Relaxed surfaces of Sr3Cs2Ti4O11F2 (Fmm2)

Miller indices refer to the conventional cell with roughly a = 38.5 Å, b = 5.6 Å, c = 5.6 Å. A slab's termination, or an adsorbate's site, needn't be the most stable one. Unless it was free, the lattice is the bulk crystal's, which may come from another functional.

A (111) slab (12 Cs, 12 F, 66 O, 18 Sr and 24 Ti atoms), relaxed in r2SCAN+rVV10 with the first 46 atoms held:
132
Lattice="7.891 0 0 -1.9662 19.3533 0 0 0 28.1547" pbc="T T F"
Cs -0.021 11.434 12.115
Cs 3.925 11.434 12.115
O 1.924 13.802 12.403
O 5.87 13.802 12.403
Sr 0.029 15.656 12.498
Sr 3.974 15.656 12.498
O 1.929 17.625 12.781
O 5.875 17.625 12.781
Sr 1.995 0.203 12.897
Sr 5.941 0.203 12.897
O -0.05 2.117 13.175
O 3.895 2.117 13.175
Sr 1.995 4.102 13.297
Sr 5.941 4.102 13.297
O -0.055 5.938 13.58
O 3.89 5.938 13.58
Cs 1.945 8.315 13.778
Cs 5.891 8.315 13.778
F 1.929 11.591 14.13
F 5.875 11.591 14.13
Ti 2.026 13.641 14.244
Ti 5.971 13.641 14.244
O -0.073 13.602 14.348
O 3.873 13.602 14.348
O 1.908 15.497 14.551
O 5.854 15.497 14.551
Ti 2.014 17.441 14.645
Ti 5.959 17.441 14.645
O -0.059 17.425 14.735
O 3.886 17.425 14.735
O 1.909 19.346 14.945
O 5.855 19.346 14.945
Ti 0.034 1.919 15.038
Ti 3.98 1.919 15.038
O 1.907 1.917 15.129
O 5.853 1.917 15.129
O -0.071 3.842 15.34
O 3.874 3.842 15.34
Ti 0.046 5.722 15.415
Ti 3.992 5.722 15.415
O 1.893 5.739 15.525
O 5.839 5.739 15.525
F -0.05 7.753 15.72
F 3.896 7.753 15.72
Cs -0.034 11.032 16.04
Cs 3.911 11.032 16.04
Cs -0.001 12.404 7.816
O 1.904 14.482 8.514
O 5.954 14.487 8.506
Sr 3.961 16.022 8.813
Sr 0.01 16.117 8.878
O 1.939 18.069 8.882
O 5.896 18.066 8.88
Sr 5.915 0.546 9.269
Sr 1.97 0.553 9.275
O -0.035 2.516 9.269
O 3.909 2.516 9.27
Cs 1.961 8.392 9.514
Cs 5.891 8.395 9.516
Sr 1.974 4.399 9.646
Sr 5.919 4.401 9.644
O -0.037 6.144 9.628
O 3.908 6.145 9.63
F 1.892 12.015 9.977
F 5.938 12.01 9.967
Ti 2.039 13.991 10.264
Ti 5.962 13.994 10.262
O -0.052 14.017 10.395
O 3.901 14.051 10.39
O 1.94 15.918 10.678
O 5.892 15.919 10.675
Ti 1.99 17.798 10.756
O 3.921 17.844 10.803
Ti 5.922 17.8 10.756
O -0.026 17.856 10.813
O -0.036 0.404 11.031
O 3.924 0.403 11.032
Ti 0.003 2.306 11.151
O 1.941 2.318 11.197
Ti 3.951 2.304 11.152
O 5.886 2.326 11.197
O -0.032 4.235 11.453
O 3.91 4.235 11.454
Ti 0.029 6.126 11.491
Ti 3.974 6.124 11.495
O 1.922 6.155 11.559
O 5.868 6.153 11.559
F -0.035 8.195 11.562
F 3.911 8.193 11.568
O 1.936 13.339 16.279
O 5.818 13.338 16.282
Sr 0.009 15.294 16.508
Sr 3.951 15.283 16.516
O 1.906 17.221 16.638
O 5.854 17.215 16.639
Sr 0.015 19.148 16.901
Sr 3.96 19.148 16.901
O -0.071 1.7 17.029
O 3.874 1.696 17.025
Sr 1.986 3.661 17.295
Sr 5.929 3.663 17.303
O -0.07 5.533 17.474
O 3.869 5.544 17.464
Cs 1.888 7.915 18.011
Cs 5.901 7.917 18.023
Ti 1.978 13.288 18.077
Ti 5.958 13.288 18.076
O -0.114 13.167 18.22
F 1.849 11.265 18.389
F 5.8 11.282 18.401
O 3.802 13.102 18.362
O 1.873 15.088 18.375
O 5.799 15.081 18.389
O -0.11 16.994 18.523
O 3.837 17.004 18.521
Ti 2.018 17.082 18.453
Ti 5.962 17.077 18.454
Ti 0.047 1.506 18.841
Ti 3.991 1.513 18.838
O 1.862 18.914 18.79
O 5.813 18.912 18.79
O 1.857 1.48 18.904
O 5.8 1.476 18.902
O -0.128 3.362 19.205
O 3.824 3.375 19.177
Ti 3.987 5.251 19.248
Ti 0.052 5.23 19.261
O 1.849 5.258 19.4
O 5.777 5.264 19.396
F 3.826 7.098 19.911
F -0.126 7.012 19.971
Cs 3.828 10.79 20.342

A (111) slab (6 Cs, 6 F, 33 O, 9 Sr and 12 Ti atoms), relaxed in r2SCAN+rVV10 with the first 24 atoms held:
66
Lattice="3.9455 0 0 -1.9662 19.3533 0 0 0 27.8667" pbc="T T F"
Cs -0.034 11.032 11.827
O 1.911 13.399 12.115
Sr 0.016 15.254 12.21
O 1.916 17.223 12.493
Sr 0.016 19.154 12.609
O -0.063 1.715 12.887
Sr 1.982 3.7 13.009
O -0.068 5.536 13.292
Cs 1.932 7.912 13.49
F 1.916 11.188 13.842
Ti 2.013 13.239 13.955
O -0.086 13.2 14.06
O 1.895 15.095 14.263
O -0.072 17.023 14.447
Ti 2 17.039 14.357
Ti 0.021 1.517 14.75
O 1.896 18.944 14.657
O 1.894 1.515 14.841
O -0.084 3.44 15.052
Ti 0.033 5.32 15.127
O 1.88 5.336 15.237
F -0.063 7.35 15.432
Cs -0.047 10.63 15.752
O 1.898 12.997 16.04
O 1.957 14.105 8.229
Sr -0.001 15.573 8.51
O 1.936 17.695 8.582
Sr 1.952 0.106 8.969
O -0.045 2.136 8.967
Cs 1.941 8.122 9.202
Sr 1.959 4.002 9.337
O -0.046 5.754 9.318
F 1.933 11.582 9.778
Ti 2.012 13.521 9.898
O -0.056 13.648 10.118
O 1.933 15.523 10.385
Ti 1.964 17.358 10.423
O -0.036 17.462 10.523
O 3.905 0.017 10.744
Ti -0.013 1.894 10.82
O 1.93 1.936 10.905
Ti 0.008 5.733 11.148
O -0.046 3.846 11.161
O 1.914 5.763 11.262
F -0.047 7.801 11.29
Sr -0.012 14.922 16.164
O 1.896 16.805 16.383
Sr 0.005 18.763 16.589
O -0.082 1.312 16.771
Sr 1.97 3.269 17.001
O -0.084 5.159 17.22
Cs 1.909 7.424 17.566
Ti 1.947 12.914 17.827
F 1.853 10.749 18.146
O -0.133 12.625 18.126
O 1.856 14.663 18.162
Ti 2.004 16.703 18.186
O -0.121 16.592 18.267
O 1.855 18.528 18.519
Ti 0.034 1.127 18.568
O 1.844 1.105 18.654
O -0.132 3.016 18.921
Ti 0.021 4.874 18.996
O 1.826 4.937 19.183
F -0.125 6.814 19.606
Cs -0.115 10.049 19.907
